Relaxed structures from a DFT study of an O vacancy in amorphous InGaZnO4

They can include metastable forms and reference structures, such as a clean host or a free molecule. Learned potentials proposed many of the starting structures, and made any amorphous part.

A periodic cell (Ga24In24O95Zn24, charge +2), relaxed in r2SCAN:
167
Lattice="12.9342 0 0 0 12.9342 0 0 0 12.9342" pbc="T T T"
O 3.911 2.003 0.063
O 0.461 11.298 0.109
O 11.697 8.547 0.248
In 7.699 8.768 0.25
In 10.194 11.852 0.344
O 5.282 11.294 0.436
O 12.174 3.483 0.497
In 10.204 4.124 0.603
O 8.211 5.247 0.861
O 10.861 6.105 0.941
O 1.232 6.301 0.914
O 8.865 2.554 0.971
O 2.605 9.512 1.031
Zn 4.155 3.695 1.063
Zn 7.181 3.577 1.221
Zn 7.034 11.45 1.29
O 11.011 0.423 1.494
O 4.551 7.488 1.537
Zn 2.155 1.398 1.558
Ga 1.568 10.983 1.563
In 4.579 9.787 1.724
O 2.723 12.438 1.747
Zn 12.145 2.056 1.811
Ga 10.789 8.872 1.833
O 9.056 8.148 1.854
Zn 12.487 6.197 1.974
In 2.443 7.558 1.954
O 6.639 9.531 1.962
Ga 8.815 6.348 2.209
O 10.474 10.651 2.213
O 7.896 12.832 2.156
O 5.679 3.975 2.409
O 3.045 2.917 2.526
In 9.39 1.346 2.725
O 0.507 1.045 2.813
O 10.696 3.044 2.799
Zn 11.995 12.308 2.893
In 5.235 5.983 3.037
O 11.863 7.946 3.045
O 0.445 10.936 3.004
O 5.203 0.576 3.09
O 3.104 5.937 3.303
O 7.206 6.603 3.273
Ga 3.695 12.477 3.305
Zn 4.901 2.469 3.423
O 0.018 4.997 3.394
Zn 7.375 8.654 3.524
O 4.129 10.701 3.611
In 1.899 4.226 3.702
O 9.697 5.813 3.743
O 2.287 8.665 3.696
Ga 6.889 0.037 3.774
O 10.432 12.918 4.132
O 7.782 1.604 4.18
In 0.339 9.252 4.265
In 9.655 10.935 4.344
In 11.252 4.259 4.369
O 7.467 11.293 4.43
Ga 1.003 1.089 4.559
O 2.786 0.418 4.692
O 8.992 8.878 4.67
In 10.663 7.547 4.812
Zn 7.906 5.571 4.918
O 1.067 2.844 5.045
Ga 3.308 9.684 5.036
Zn 2.354 6.81 5.076
O 6.187 8.887 5.149
O 11.47 9.807 5.127
O 5.409 5.97 5.232
O 0.523 7.382 5.342
O 5.05 2.827 5.366
O 12.839 0.131 5.667
O 5.969 0 5.779
O 2.744 4.858 5.824
Ga 6.229 10.867 5.784
O 11.017 2.82 5.918
O 8.027 3.955 5.984
Ga 4.569 4.533 6.039
O 10.986 5.696 5.972
O 3.514 8.061 5.968
O 1.659 10.157 5.964
In 7.108 2.023 6.109
In 10.806 0.654 6.168
Ga 5.257 7.638 6.161
In 4.143 0.949 6.257
Zn 7.93 8.59 6.316
O 4.426 10.654 6.272
O 7.958 6.683 6.513
O 10.014 11.522 6.475
Zn 1.004 11.934 6.661
Ga 9.584 3.474 6.876
In 1.456 3.481 6.968
In 12.613 6.568 7.004
O 10.873 8.057 7.026
Ga 11.134 9.962 6.989
O 8.968 1.666 7.151
O 7.253 10.165 7.266
O 2.765 12.607 7.489
O 3.307 2.502 7.603
Zn 9.692 6.513 7.592
O 5.374 4.638 7.735
Ga 1.292 9.363 7.661
O 12.758 10.638 7.834
Ga 3.735 11.088 7.934
Zn 8.7 11.312 7.882
O 5.867 1.677 7.974
O 0.694 1.843 8.018
O 0.321 4.856 7.967
O 5.65 7.699 7.997
O 9.711 4.611 8.346
O 0.762 7.772 8.282
In 6.918 6.039 8.365
O 11.038 0.491 8.578
Ga 4.823 3.081 8.556
O 2.706 9.812 8.745
O 10.209 10.209 8.744
Zn 2.307 1.075 8.754
O 5.21 11.378 8.935
Zn 6.147 0.116 9.04
O 8.516 7.217 9.017
Zn 9.225 1.212 9.06
In 6.111 9.425 9.109
O 8.043 12.598 9.13
Ga 12.458 1.436 9.33
In 11.625 11.512 9.578
Zn 12.906 4.609 9.777
Ga 9.139 4.315 10.078
Zn 0.087 7.67 10.056
In 9.477 8.682 10.073
O 0.174 12.818 10.159
O 4.532 3.351 10.31
O 7.311 5.004 10.271
O 7.734 9.838 10.3
O 9.003 2.545 10.365
O 12.468 2.881 10.487
O 11.193 7.601 10.502
O 2.643 1.196 10.571
In 2.81 9.242 10.9
O 4.905 9.484 10.921
O 0.389 5.99 10.985
O 0.756 9.251 10.958
In 7.967 11.736 11.07
O 5.981 12.702 11.162
Ga 3.217 2.686 11.417
Zn 5.966 4.107 11.393
O 3.004 11.312 11.422
O 11.068 10.807 11.511
O 9.919 5.109 11.553
Ga 4.819 11.258 11.572
In 1.521 12.69 11.738
O 9.296 0.148 11.831
O 3.12 7.191 11.809
O 1.946 3.965 11.934
Zn 7.961 6.103 11.907
O 9.082 7.753 12.001
Zn 8.512 1.858 12.112
Ga 1.785 5.877 12.133
Ga 0.352 2.92 12.151
Ga 10.788 6.958 12.194
Ga 12.522 9.874 12.215
O 6.448 7.344 12.285
Zn 5.502 1.122 12.441
O 6.679 2.631 12.45
O 4.751 4.995 12.717
Ga 4.761 6.835 12.669
O 1.01 1.394 12.909
O 8.347 10.737 12.923

A periodic cell (Ga24In24O95Zn24, charge +2), relaxed in HSE06:
167
Lattice="12.9342 0 0 0 12.9342 0 0 0 12.9342" pbc="T T T"
O 3.929 2.013 0.04
O 0.506 11.304 0.108
O 11.687 8.608 0.271
In 7.709 8.756 0.278
In 10.177 11.845 0.338
O 12.127 3.444 0.483
In 10.189 4.161 0.517
O 5.284 11.265 0.451
O 8.228 5.263 0.875
O 10.913 6.101 0.884
O 1.247 6.332 0.901
O 8.894 2.582 0.964
Zn 4.154 3.688 1.054
O 2.627 9.512 1.067
Zn 7.194 3.595 1.209
Zn 7.046 11.438 1.29
O 10.983 0.401 1.496
Zn 2.128 1.389 1.575
O 4.558 7.479 1.552
Ga 1.581 10.979 1.575
In 4.591 9.781 1.743
Zn 12.095 2.052 1.829
O 9.069 8.12 1.849
O 2.717 12.441 1.779
Ga 10.783 8.885 1.865
Zn 12.502 6.181 1.968
In 2.459 7.56 1.959
O 6.644 9.521 1.973
Ga 8.785 6.341 2.244
O 10.436 10.652 2.227
O 7.867 12.851 2.151
O 5.674 3.979 2.401
O 3.034 2.918 2.525
In 9.375 1.341 2.724
O 0.483 1.044 2.819
O 10.684 2.999 2.861
Zn 11.978 12.293 2.888
In 5.225 5.971 3.044
O 0.425 10.906 2.987
O 5.193 0.571 3.134
O 11.848 7.938 3.057
O 3.099 5.927 3.296
O 7.186 6.596 3.289
Ga 3.692 12.469 3.325
Zn 4.891 2.474 3.422
O 0.011 4.962 3.382
Zn 7.361 8.647 3.543
O 4.115 10.69 3.613
In 1.897 4.222 3.701
O 2.277 8.651 3.702
Ga 6.888 0.038 3.775
O 9.689 5.813 3.756
O 10.414 12.901 4.139
O 7.779 1.59 4.193
In 0.335 9.239 4.264
In 11.245 4.253 4.373
In 9.65 10.931 4.368
O 7.458 11.306 4.447
Ga 0.993 1.093 4.557
O 2.773 0.415 4.699
O 8.996 8.879 4.668
In 10.66 7.548 4.817
Zn 7.903 5.559 4.938
O 1.092 2.84 5.045
Ga 3.3 9.675 5.039
Zn 2.36 6.808 5.075
O 11.475 9.8 5.131
O 5.389 5.974 5.229
O 6.188 8.885 5.164
O 0.524 7.372 5.332
O 5.047 2.829 5.367
O 12.834 0.15 5.677
O 5.953 0.006 5.819
O 2.747 4.849 5.814
Ga 6.225 10.874 5.799
O 11.016 2.816 5.923
O 8.025 3.927 5.98
Ga 4.566 4.532 6.04
O 10.999 5.704 5.958
O 3.518 8.058 5.966
O 1.655 10.151 5.964
In 10.798 0.652 6.149
In 7.104 2.009 6.114
In 4.132 0.958 6.241
Ga 5.256 7.638 6.166
Zn 7.928 8.586 6.313
O 4.423 10.646 6.264
O 7.937 6.677 6.527
O 10.026 11.513 6.486
Zn 0.998 11.932 6.651
Ga 9.575 3.444 6.871
In 1.469 3.479 6.957
In 12.619 6.57 6.988
O 10.858 8.052 7.015
Ga 11.142 9.954 6.992
O 8.975 1.637 7.131
O 7.258 10.167 7.261
O 2.765 12.61 7.476
O 3.324 2.498 7.588
Zn 9.686 6.48 7.573
O 5.359 4.656 7.733
Ga 1.286 9.374 7.664
O 12.758 10.644 7.832
O 0.349 4.868 7.936
Ga 3.728 11.093 7.916
Zn 8.712 11.29 7.9
O 5.904 1.71 7.992
O 0.707 1.874 8.037
O 5.66 7.721 8.001
O 9.699 4.58 8.331
O 0.723 7.795 8.268
In 6.9 6.058 8.375
Ga 4.831 3.091 8.549
O 11.049 0.495 8.6
Zn 2.316 1.079 8.744
O 2.704 9.819 8.739
O 10.234 10.199 8.757
O 5.208 11.385 8.9
Zn 6.159 0.112 9.015
Zn 9.225 1.199 9.05
O 8.538 7.176 9.023
In 6.104 9.453 9.1
O 8.047 12.586 9.137
Ga 12.473 1.437 9.337
In 11.628 11.525 9.574
Zn 0.034 4.591 9.752
In 9.474 8.661 10.046
Ga 9.093 4.3 10.05
Zn 0.099 7.675 10.062
O 0.191 12.811 10.146
O 7.276 5.004 10.242
O 7.753 9.848 10.245
O 8.988 2.533 10.35
O 4.506 3.354 10.297
O 12.496 2.882 10.489
O 11.209 7.643 10.538
O 2.645 1.195 10.563
O 0.466 5.988 10.93
In 2.824 9.252 10.888
O 4.908 9.504 10.901
O 0.782 9.235 10.99
In 7.952 11.722 11.066
O 5.978 12.683 11.168
Ga 3.2 2.686 11.414
Zn 5.938 4.112 11.38
O 3.006 11.312 11.429
O 9.838 5.108 11.524
O 11.111 10.861 11.524
Ga 4.815 11.256 11.598
In 1.528 12.695 11.725
O 3.147 7.207 11.812
O 9.251 0.128 11.855
Zn 7.988 6.12 11.881
O 1.944 3.967 11.958
O 9.085 7.792 11.994
Zn 8.524 1.866 12.112
Ga 1.81 5.891 12.126
Ga 0.351 2.921 12.165
Ga 10.801 7.069 12.237
Ga 12.545 9.903 12.219
O 6.465 7.345 12.309
Zn 5.521 1.149 12.406
O 6.692 2.653 12.442
O 4.747 5.006 12.717
Ga 4.776 6.839 12.679
O 1.036 1.398 12.894
O 8.339 10.717 12.912

A periodic cell (Ga24In24O95Zn24, charge +2), relaxed in r2SCAN:
167
Lattice="12.9342 0 0 0 12.9342 0 0 0 12.9342" pbc="T T T"
O 3.903 1.992 0.053
O 0.458 11.32 0.107
In 7.72 8.756 0.24
O 11.716 8.595 0.257
In 10.181 11.86 0.335
O 5.261 11.302 0.441
O 12.266 3.627 0.521
In 10.166 4.134 0.518
O 1.413 6.156 0.807
O 8.87 2.548 0.916
O 8.233 5.255 0.865
O 10.961 6.073 0.855
Zn 4.151 3.704 1.033
O 2.575 9.489 1.013
Zn 7.19 3.586 1.204
Zn 7.026 11.44 1.272
O 11.029 0.454 1.453
Zn 2.158 1.405 1.544
Zn 12.67 5.522 1.544
O 4.519 7.482 1.5
Ga 1.566 10.978 1.556
In 4.561 9.762 1.694
O 2.717 12.442 1.714
Zn 12.155 2.084 1.787
O 9.084 8.129 1.825
In 2.391 7.535 1.943
Ga 10.813 8.88 1.861
O 6.631 9.519 1.933
O 7.905 12.837 2.106
Ga 8.781 6.353 2.228
O 10.462 10.674 2.187
O 5.678 3.998 2.377
O 3.064 2.918 2.508
In 9.399 1.36 2.683
O 10.694 3.079 2.726
O 0.513 1.076 2.801
Zn 11.999 12.323 2.858
O 5.212 0.579 3.041
In 5.219 6.001 3.016
O 0.451 10.961 3
O 11.825 8.033 3.119
O 0.064 4.903 3.316
O 3.1 5.946 3.306
O 7.182 6.633 3.262
Ga 3.706 12.476 3.263
Zn 4.92 2.473 3.389
Zn 7.373 8.688 3.512
O 4.122 10.695 3.572
Ga 6.898 0.042 3.724
In 1.953 4.204 3.741
O 9.666 5.804 3.743
O 2.268 8.665 3.672
O 10.437 0.005 4.094
O 7.776 1.62 4.125
In 0.312 9.254 4.247
In 11.25 4.291 4.312
In 9.673 10.952 4.334
O 7.468 11.3 4.391
Ga 1.016 1.085 4.545
O 2.797 0.407 4.656
O 8.995 8.9 4.652
In 10.649 7.546 4.793
Zn 7.869 5.58 4.912
Ga 3.298 9.694 5.004
O 1.128 2.822 5.072
Zn 2.351 6.826 5.065
O 6.187 8.903 5.128
O 11.488 9.906 5.146
O 5.417 5.98 5.214
O 5.046 2.835 5.334
O 0.53 7.382 5.338
O 5.97 0.013 5.734
O 12.842 0.16 5.667
O 11.006 2.831 5.842
O 2.753 4.871 5.829
Ga 6.228 10.884 5.751
O 10.991 5.696 5.945
O 3.521 8.077 5.941
O 1.657 10.161 5.945
O 8.007 3.955 5.959
Ga 4.578 4.541 6.021
In 10.803 0.667 6.131
In 7.107 2.015 6.067
Ga 5.261 7.654 6.14
In 4.138 0.954 6.225
O 4.421 10.677 6.231
Zn 7.933 8.607 6.294
O 7.954 6.7 6.5
O 9.997 11.562 6.468
Zn 0.985 11.925 6.635
Ga 9.582 3.474 6.819
In 1.467 3.494 6.985
In 12.606 6.58 6.991
O 10.864 8.068 6.991
Ga 11.133 9.985 6.98
O 8.977 1.66 7.094
O 7.244 10.179 7.238
O 2.751 12.615 7.454
O 3.313 2.494 7.59
Zn 9.695 6.494 7.558
Ga 1.292 9.37 7.641
O 5.369 4.647 7.716
O 12.764 10.652 7.834
O 5.881 1.675 7.933
Ga 3.73 11.102 7.894
Zn 8.691 11.316 7.863
O 0.3 4.864 7.952
O 5.654 7.721 7.977
O 0.69 1.889 8.069
O 9.716 4.582 8.307
In 6.909 6.057 8.348
O 0.763 7.784 8.266
Ga 4.842 3.076 8.522
O 11.036 0.505 8.571
Zn 2.3 1.064 8.738
O 2.717 9.819 8.716
O 10.212 10.213 8.722
O 5.198 11.399 8.904
Zn 6.141 0.131 9.031
Zn 9.212 1.198 9.003
O 8.553 7.17 9.016
In 6.105 9.456 9.085
O 8.028 12.591 9.114
Ga 12.437 1.453 9.352
In 11.621 11.527 9.563
Zn 12.874 4.606 9.759
Ga 9.083 4.277 10.016
Zn 0.119 7.674 10.049
In 9.495 8.668 10.038
O 7.273 5.004 10.223
O 0.158 12.836 10.173
O 8.892 2.512 10.299
O 4.563 3.305 10.282
O 7.752 9.829 10.256
O 12.399 2.899 10.518
O 11.226 7.609 10.506
O 2.659 1.15 10.555
O 0.459 5.985 10.934
O 0.77 9.263 10.95
In 2.826 9.257 10.858
O 4.926 9.509 10.909
In 7.97 11.723 11.048
O 5.985 12.705 11.157
Ga 3.248 2.641 11.378
Zn 5.958 4.115 11.371
O 2.998 11.313 11.423
O 9.836 5.052 11.503
O 11.069 10.819 11.493
Ga 4.814 11.274 11.574
O 3.193 7.208 11.688
In 1.515 12.697 11.742
O 9.289 0.144 11.814
O 1.979 3.933 11.821
Zn 8.017 6.1 11.856
Ga 1.924 5.846 11.992
O 9.115 7.768 11.982
Zn 8.475 1.845 12.067
Ga 0.377 2.953 12.131
Ga 10.847 7.076 12.232
Ga 12.534 9.906 12.195
O 6.487 7.312 12.282
O 6.657 2.645 12.45
Zn 5.51 1.113 12.458
Ga 4.784 6.845 12.636
O 4.7 5.002 12.663
O 0.977 1.419 12.907
O 8.335 10.731 12.901

A periodic cell (Ga24In24O95Zn24, charge +2), relaxed in HSE06:
167
Lattice="12.9342 0 0 0 12.9342 0 0 0 12.9342" pbc="T T T"
O 3.922 2.002 0.028
O 0.506 11.331 0.106
In 7.729 8.743 0.263
O 11.714 8.671 0.302
In 10.165 11.86 0.331
O 12.239 3.6 0.519
In 10.158 4.164 0.459
O 5.267 11.267 0.452
O 11.007 6.068 0.797
O 1.418 6.185 0.79
O 8.898 2.569 0.905
O 8.256 5.267 0.885
Zn 4.153 3.695 1.023
O 2.596 9.488 1.05
Zn 7.205 3.604 1.192
Zn 7.04 11.424 1.269
O 11.006 0.439 1.456
Zn 12.693 5.485 1.521
O 4.527 7.474 1.512
Zn 2.135 1.394 1.56
Ga 1.58 10.975 1.568
In 4.573 9.755 1.712
O 2.715 12.443 1.747
Zn 12.114 2.082 1.81
O 9.098 8.111 1.82
In 2.405 7.534 1.944
Ga 10.799 8.915 1.905
O 6.637 9.507 1.941
O 7.882 12.851 2.1
O 10.421 10.694 2.206
Ga 8.764 6.352 2.257
O 5.673 4.001 2.367
O 3.054 2.918 2.506
In 9.384 1.357 2.679
O 0.492 1.074 2.808
O 10.677 3.051 2.774
Zn 11.982 12.31 2.856
In 5.213 5.989 3.019
O 0.43 10.931 2.981
O 5.204 0.572 3.082
O 11.797 8.047 3.149
O 0.058 4.864 3.302
O 3.098 5.935 3.294
O 7.168 6.628 3.273
Ga 3.705 12.467 3.285
Zn 4.911 2.477 3.386
Zn 7.362 8.682 3.53
O 4.107 10.682 3.574
Ga 6.899 0.042 3.722
In 1.951 4.2 3.737
O 2.253 8.65 3.676
O 9.659 5.807 3.761
O 7.774 1.607 4.134
O 10.419 12.931 4.1
In 11.244 4.287 4.316
In 0.305 9.245 4.252
In 9.669 10.956 4.364
O 7.461 11.315 4.41
Ga 1.009 1.09 4.544
O 2.786 0.404 4.662
O 8.999 8.907 4.653
In 10.637 7.544 4.806
Zn 7.864 5.566 4.928
Ga 3.287 9.683 5.006
O 1.15 2.82 5.071
Zn 2.355 6.825 5.059
O 6.189 8.901 5.142
O 5.402 5.983 5.209
O 11.498 9.922 5.154
O 5.041 2.836 5.333
O 0.531 7.375 5.33
O 12.838 0.179 5.677
O 5.951 0.018 5.772
O 11.001 2.831 5.843
O 2.756 4.862 5.812
Ga 6.224 10.891 5.766
O 8 3.926 5.949
O 11.004 5.701 5.939
O 3.525 8.072 5.936
O 1.653 10.155 5.949
Ga 4.577 4.54 6.017
In 10.797 0.668 6.11
In 7.101 1.998 6.068
Ga 5.26 7.653 6.142
In 4.126 0.962 6.211
O 4.418 10.666 6.224
Zn 7.93 8.602 6.29
O 7.937 6.692 6.511
O 10.006 11.56 6.483
Zn 0.978 11.924 6.626
Ga 9.568 3.445 6.811
In 1.481 3.493 6.973
In 12.615 6.582 6.975
O 10.851 8.067 6.976
Ga 11.142 9.983 6.984
O 8.982 1.632 7.071
O 7.247 10.179 7.234
O 2.752 12.616 7.444
Zn 9.691 6.461 7.543
O 3.328 2.49 7.574
Ga 1.285 9.383 7.647
O 5.356 4.662 7.71
O 12.765 10.662 7.837
O 5.91 1.702 7.948
O 0.33 4.875 7.922
Ga 3.725 11.104 7.878
Zn 8.703 11.289 7.882
O 5.665 7.74 7.977
O 0.705 1.922 8.09
O 9.687 4.55 8.292
O 0.716 7.81 8.255
In 6.895 6.076 8.353
Ga 4.848 3.086 8.513
O 11.047 0.508 8.598
Zn 2.308 1.067 8.727
O 2.714 9.824 8.711
O 10.239 10.202 8.737
O 5.199 11.402 8.87
Zn 6.153 0.125 9.007
Zn 9.211 1.175 8.984
O 8.572 7.142 9.016
In 6.103 9.478 9.077
O 8.031 12.571 9.119
Ga 12.453 1.452 9.359
In 11.623 11.539 9.565
Zn 0.001 4.585 9.733
Ga 9.02 4.244 9.984
In 9.494 8.645 10.019
Zn 0.13 7.68 10.058
O 7.232 5.007 10.189
O 7.772 9.835 10.21
O 0.177 12.83 10.161
O 8.841 2.484 10.267
O 4.534 3.31 10.265
O 2.663 1.149 10.547
O 12.425 2.899 10.52
O 11.245 7.666 10.56
In 2.841 9.266 10.847
O 0.536 5.982 10.873
O 4.931 9.526 10.888
O 0.798 9.247 10.988
In 7.957 11.708 11.045
O 5.984 12.685 11.165
Ga 3.232 2.642 11.373
Zn 5.925 4.123 11.354
O 3.006 11.312 11.427
O 9.747 5 11.475
O 11.111 10.872 11.511
Ga 4.814 11.268 11.598
O 3.217 7.225 11.691
In 1.527 12.7 11.727
O 9.244 0.126 11.838
O 1.975 3.934 11.841
Zn 8.039 6.109 11.835
Ga 1.952 5.857 11.985
O 9.118 7.791 11.981
Zn 8.486 1.857 12.061
Ga 0.377 2.948 12.142
Ga 12.56 9.938 12.201
Ga 10.866 7.198 12.292
O 6.503 7.31 12.304
Zn 5.53 1.144 12.416
O 6.668 2.675 12.441
Ga 4.796 6.849 12.644
O 4.685 5.015 12.658
O 1.004 1.418 12.892
O 8.333 10.708 12.889

A periodic cell (Ga24In24O95Zn24, charge +2), relaxed in r2SCAN:
167
Lattice="12.9342 0 0 0 12.9342 0 0 0 12.9342" pbc="T T T"
O 3.854 5.293 0.03
Zn 5.459 0.778 0.076
O 0.417 11.295 0.112
O 3.884 1.957 0.167
O 11.65 8.558 0.245
In 7.682 8.728 0.17
In 10.262 11.822 0.293
O 12.216 3.486 0.472
O 5.303 11.625 0.479
In 10.236 4.104 0.612
O 8.202 5.202 0.863
O 10.84 6.101 0.949
O 1.233 6.381 0.892
O 8.883 2.559 0.969
Zn 4.031 3.72 1.065
O 2.613 9.593 1.05
Zn 7.157 3.542 1.212
Zn 7.163 11.411 1.331
O 10.987 0.419 1.475
Zn 2.139 1.416 1.535
O 4.56 7.636 1.596
Ga 1.525 11.019 1.575
In 4.564 9.952 1.706
Zn 12.155 2.042 1.761
O 9.012 8.133 1.81
Ga 10.746 8.877 1.836
O 2.695 12.458 1.77
Zn 12.511 6.231 1.926
In 2.449 7.613 1.95
O 6.616 9.576 1.866
O 7.8 0.033 2.076
Ga 8.796 6.328 2.198
O 10.414 10.656 2.192
O 5.606 4.032 2.32
O 2.977 2.923 2.584
In 9.39 1.358 2.724
O 0.479 1.043 2.822
O 10.712 3.049 2.772
Zn 11.982 12.343 2.907
O 5.16 0.655 3.013
In 5.197 6.038 3.017
O 11.831 7.965 3.043
O 0.399 10.949 3.009
O 3.084 5.991 3.327
O 7.184 6.611 3.252
Ga 3.664 12.544 3.327
Zn 4.834 2.543 3.412
O 12.923 5.046 3.385
Zn 7.356 8.66 3.451
O 4.141 10.774 3.629
Ga 6.839 0.104 3.735
In 1.863 4.28 3.715
O 2.27 8.719 3.702
O 9.669 5.814 3.751
O 10.406 12.923 4.12
O 7.775 1.642 4.167
In 0.321 9.266 4.274
In 9.642 10.939 4.335
O 7.445 11.334 4.347
In 11.248 4.266 4.354
Ga 0.971 1.141 4.565
O 8.979 8.887 4.614
O 2.761 0.479 4.712
In 10.656 7.547 4.81
Zn 7.868 5.585 4.919
Ga 3.297 9.712 5.034
O 0.992 2.898 5.05
Zn 2.341 6.847 5.085
O 6.184 8.907 5.096
O 11.453 9.83 5.123
O 5.416 5.991 5.228
O 5.031 2.863 5.358
O 0.505 7.398 5.357
O 5.937 0.034 5.691
O 12.816 0.155 5.664
Ga 6.222 10.887 5.721
O 2.728 4.879 5.827
O 10.97 2.797 5.866
O 7.998 3.976 6.016
Ga 4.552 4.569 6.037
O 10.987 5.693 5.986
O 3.525 8.085 5.962
O 1.656 10.175 5.987
In 7.083 2.035 6.095
Ga 5.27 7.669 6.147
In 10.777 0.647 6.163
In 4.131 0.985 6.275
Zn 7.928 8.608 6.266
O 4.433 10.67 6.258
O 7.955 6.707 6.509
O 10.003 11.534 6.469
Zn 0.997 11.958 6.644
Ga 9.564 3.433 6.859
In 1.427 3.506 6.973
In 12.609 6.592 7.04
O 10.845 8.064 7.005
Ga 11.132 9.966 6.984
O 8.93 1.647 7.157
O 7.248 10.188 7.209
Zn 9.707 6.421 7.532
O 2.758 12.635 7.477
O 3.271 2.535 7.624
O 5.342 4.665 7.746
Ga 1.277 9.398 7.7
O 12.745 10.677 7.826
O 5.82 1.673 7.943
Ga 3.734 11.119 7.909
Zn 8.692 11.309 7.872
O 0.676 1.848 8.013
O 0.33 4.881 8.001
O 5.691 7.741 7.987
O 0.722 7.818 8.317
O 9.794 4.493 8.355
In 6.913 6.049 8.371
Ga 4.788 3.1 8.549
O 10.976 0.53 8.624
O 10.216 10.196 8.73
Zn 2.273 1.081 8.774
O 2.723 9.847 8.751
O 5.202 11.415 8.914
O 8.624 7.045 9.039
Zn 6.123 0.171 9.115
Zn 9.156 1.222 9.095
In 6.112 9.486 9.096
O 8.018 12.581 9.113
Ga 12.426 1.464 9.322
In 11.619 11.522 9.573
Zn 0.153 4.617 9.85
In 9.541 8.598 10.011
Ga 9.169 4.291 10.06
O 0.171 12.84 10.134
O 7.329 4.949 10.245
Zn 0.217 7.621 10.167
O 7.799 9.777 10.242
O 8.555 2.549 10.377
O 4.718 3.213 10.354
O 12.411 2.901 10.476
O 11.273 7.538 10.538
O 2.726 1.106 10.57
O 0.758 9.337 10.905
In 2.846 9.305 10.899
Zn 6.564 3.287 10.958
O 0.693 5.977 11.011
O 5.006 9.582 10.98
In 7.975 11.691 11.035
O 6.047 12.74 11.155
Ga 3.342 2.572 11.44
O 11.073 10.778 11.484
O 3.034 11.328 11.49
O 9.925 5.019 11.559
Ga 4.856 11.356 11.554
O 9.372 0.102 11.745
In 1.503 12.668 11.724
O 1.97 3.803 11.774
O 3.148 7.41 11.766
Zn 7.923 6.004 11.901
O 9.049 7.677 11.939
Ga 0.373 2.878 12.113
Zn 8.486 1.675 12.247
Ga 2.076 5.776 12.228
Ga 10.77 6.956 12.216
Ga 12.527 9.847 12.198
O 6.416 7.207 12.372
O 6.608 2.348 12.626
Ga 4.675 6.947 12.719
O 0.943 1.333 12.917
O 8.365 10.708 12.883
